Relaxed surfaces of Mo2Ru2N (P63/mmc)

Miller indices refer to the conventional cell with roughly a = 2.8 Å, c = 18.7 Å. A slab's termination, or an adsorbate's site, needn't be the most stable one. Unless it was free, the lattice is the bulk crystal's, which may come from another functional.

A (0001) slab (4 Mo, 2 N and 4 Ru atoms), relaxed in r2SCAN:
10
Lattice="2.8164 0 0 -1.4082 2.4391 0 0 0 30.7257" pbc="T T F"
Ru 1.408 0.813 7.356
Mo 0 1.626 9.35
N 1.408 0.813 10.772
Mo 0 1.626 12.179
Ru 1.408 0.813 14.257
Ru 0 1.626 16.469
Mo 1.408 0.813 18.547
N 0 1.626 19.954
Mo 1.408 0.813 21.375
Ru 0 1.626 23.37

A (0001) slab with N added as an adsorbate (28 Mo, 15 N and 28 Ru atoms), relaxed in r2SCAN with the first 35 atoms held:
71
Lattice="-1.4082 7.3172 0 -7.041 2.4391 0 0 0 30.7257" pbc="T T F"
Ru -1.408 0.813 6.106
Ru -5.633 3.252 6.106
Ru -2.816 3.252 6.106
Ru -7.041 5.691 6.106
Ru -4.225 5.691 6.106
Ru -1.408 5.691 6.106
Ru -5.633 8.13 6.106
Mo -2.816 1.626 8.1
Mo -7.041 4.065 8.1
Mo -4.225 4.065 8.1
Mo -1.408 4.065 8.1
Mo -5.633 6.504 8.1
Mo -2.816 6.504 8.1
Mo -7.041 8.943 8.1
N -1.408 0.813 9.522
N -5.633 3.252 9.522
N -2.816 3.252 9.522
N -7.041 5.691 9.522
N -4.225 5.691 9.522
N -1.408 5.691 9.522
N -5.633 8.13 9.522
Mo -2.816 1.626 10.929
Mo -7.041 4.065 10.929
Mo -4.225 4.065 10.929
Mo -1.408 4.065 10.929
Mo -5.633 6.504 10.929
Mo -2.816 6.504 10.929
Mo -7.041 8.943 10.929
Ru -1.408 0.813 13.007
Ru -5.633 3.252 13.007
Ru -2.816 3.252 13.007
Ru -7.041 5.691 13.007
Ru -4.225 5.691 13.007
Ru -1.408 5.691 13.007
Ru -5.633 8.13 13.007
Ru -2.815 1.626 15.222
Ru -7.041 4.067 15.221
Ru -4.223 4.064 15.221
Ru -1.408 4.065 15.222
Ru -5.634 6.506 15.222
Ru -2.817 6.502 15.222
Ru -7.043 8.942 15.221
Mo -1.405 0.811 17.294
Mo -5.633 3.252 17.298
Mo -2.816 3.253 17.297
Mo -7.042 5.691 17.297
Mo -4.228 5.69 17.294
Mo -1.408 5.69 17.297
Mo -5.632 8.134 17.294
N -2.809 1.622 18.695
N -7.036 4.067 18.716
N -4.225 4.06 18.716
N -1.408 4.065 18.716
N -5.633 6.512 18.695
N -2.823 6.5 18.695
N -7.045 8.947 18.716
Mo -1.405 0.806 20.12
Mo -2.808 3.239 20.127
Mo -5.633 3.252 20.141
Mo -7.034 5.705 20.127
Mo -4.232 5.691 20.12
Mo -1.424 5.69 20.127
Mo -5.629 8.137 20.12
Ru -2.732 1.586 22.12
Ru -1.408 4.065 22.113
Ru -2.894 6.451 22.12
Ru -5.64 6.597 22.12
Ru -7.099 4.123 22.194
Ru -4.146 4.086 22.194
Ru -7.062 8.864 22.194
N -5.633 3.252 23.046

A (0001) slab with O added as an adsorbate (28 Mo, 14 N, 1 O and 28 Ru atoms), relaxed in r2SCAN with the first 35 atoms held:
71
Lattice="-1.4082 7.3172 0 -7.041 2.4391 0 0 0 30.7257" pbc="T T F"
Ru -1.408 0.813 6.106
Ru -5.633 3.252 6.106
Ru -2.816 3.252 6.106
Ru -7.041 5.691 6.106
Ru -4.225 5.691 6.106
Ru -1.408 5.691 6.106
Ru -5.633 8.13 6.106
Mo -2.816 1.626 8.1
Mo -7.041 4.065 8.1
Mo -4.225 4.065 8.1
Mo -1.408 4.065 8.1
Mo -5.633 6.504 8.1
Mo -2.816 6.504 8.1
Mo -7.041 8.943 8.1
N -1.408 0.813 9.522
N -5.633 3.252 9.522
N -2.816 3.252 9.522
N -7.041 5.691 9.522
N -4.225 5.691 9.522
N -1.408 5.691 9.522
N -5.633 8.13 9.522
Mo -2.816 1.626 10.929
Mo -7.041 4.065 10.929
Mo -4.225 4.065 10.929
Mo -1.408 4.065 10.929
Mo -5.633 6.504 10.929
Mo -2.816 6.504 10.929
Mo -7.041 8.943 10.929
Ru -1.408 0.813 13.007
Ru -5.633 3.252 13.007
Ru -2.816 3.252 13.007
Ru -7.041 5.691 13.007
Ru -4.225 5.691 13.007
Ru -1.408 5.691 13.007
Ru -5.633 8.13 13.007
Ru -2.815 1.627 15.221
Ru -7.041 4.064 15.221
Ru -4.225 4.065 15.223
Ru -1.409 4.066 15.222
Ru -5.633 6.503 15.222
Ru -2.818 6.505 15.221
Ru -7.039 8.944 15.222
Mo -1.408 0.813 17.297
Mo -5.633 3.252 17.299
Mo -2.817 3.252 17.299
Mo -7.044 5.69 17.297
Mo -4.224 5.691 17.299
Mo -1.408 5.694 17.297
Mo -5.63 8.129 17.297
N -2.812 1.627 18.717
N -7.042 4.06 18.717
N -4.225 4.065 18.711
N -1.409 4.073 18.692
N -5.639 6.499 18.692
N -2.82 6.508 18.717
N -7.034 8.94 18.692
Mo -1.408 0.813 20.136
Mo -5.625 3.245 20.125
Mo -2.814 3.262 20.125
Mo -7.049 5.688 20.123
Mo -4.234 5.688 20.125
Mo -1.407 5.7 20.123
Mo -5.626 8.125 20.123
Ru -4.225 4.065 22.106
Ru -1.414 4.16 22.116
Ru -5.712 6.452 22.116
Ru -6.956 8.901 22.116
Ru -2.877 1.676 22.181
Ru -6.968 4.092 22.181
Ru -2.83 6.427 22.181
O -1.408 0.813 23.201
